Relaxed surfaces of PbSe (Cmcm)

Miller indices refer to the conventional cell with roughly a = 4.3 Å, b = 12.3 Å, c = 4.5 Å. A slab's termination, or an adsorbate's site, needn't be the most stable one. Unless it was free, the lattice is the bulk crystal's, which may come from another functional.

A (010) slab (6 Pb and 6 Se atoms), relaxed in r2SCAN+rVV10 with the first 4 atoms held:
12
Lattice="4.2759 0 0 0 4.4315 0 0 0 29.3364" pbc="T T F"
Pb 2.138 3.324 13.209
Se 0 1.108 13.319
Se 2.138 3.324 16.017
Pb 0 1.108 16.128
Pb 0 3.324 7.233
Se 2.138 1.108 7.336
Se 0 3.324 10.015
Pb 2.138 1.108 10.129
Pb 0 3.324 19.207
Se 2.138 1.108 19.321
Se 0 3.324 22
Pb 2.138 1.108 22.103
